Relaxed crystal structures

Sc2FeGe2 (C2/m), relaxed in r2SCAN:
{"group": "C2/m", "cell": {"a": 10.109, "b": 4.048, "c": 9.659, "beta": 117.89}, "sites": [["Sc", "4i", 0.0045, 0, 0.3296], ["Sc", "4i", 0.1838, 0, 0.1058], ["Fe", "4i", 0.2784, 0, 0.6371], ["Ge", "4i", 0.3538, 0, 0.4291], ["Ge", "4i", 0.4802, 0, 0.1217]]}

Sc2RuGe2 (C2/m), relaxed in r2SCAN:
{"group": "C2/m", "cell": {"a": 10.231, "b": 4.137, "c": 9.623, "beta": 117.69}, "sites": [["Sc", "4i", 0.0002, 0, 0.3277], ["Sc", "4i", 0.18, 0, 0.1109], ["Ru", "4i", 0.2718, 0, 0.6321], ["Ge", "4i", 0.3595, 0, 0.4317], ["Ge", "4i", 0.4792, 0, 0.122]]}

LaOs2Ge2 (I4/mmm), relaxed in r2SCAN:
{"group": "I4/mmm", "cell": {"a": 4.302, "c": 10.206}, "sites": [["La", "2a", 0, 0, 0], ["Os", "4d", 0, 0.5, 0.25], ["Ge", "4e", 0, 0, 0.3658]]}

Hf2TiGe2 (P4/mbm), relaxed in r2SCAN:
{"group": "P4/mbm", "cell": {"a": 6.912, "c": 3.76}, "sites": [["Hf", "4h", 0.1711, 0.6711, 0.5], ["Ti", "2a", 0, 0, 0], ["Ge", "4g", 0.3676, 0.8676, 0]]}

Zr2NbGe2 (Cmmm), relaxed in r2SCAN:
{"group": "Cmmm", "cell": {"a": 3.853, "b": 25.133, "c": 3.863}, "sites": [["Zr", "4j", 0, 0.3955, 0.5], ["Zr", "4i", 0, 0.192, 0], ["Nb", "2b", 0.5, 0, 0], ["Nb", "2d", 0, 0, 0.5], ["Ge", "4i", 0, 0.0805, 0], ["Ge", "4j", 0, 0.2856, 0.5]]}

Zr2NbGe2 (Immm), relaxed in r2SCAN:
{"group": "Immm", "cell": {"a": 8.224, "b": 5.997, "c": 3.82}, "sites": [["Zr", "4f", 0.2174, 0.5, 0], ["Nb", "2a", 0, 0, 0], ["Ge", "4h", 0, 0.2946, 0.5]]}
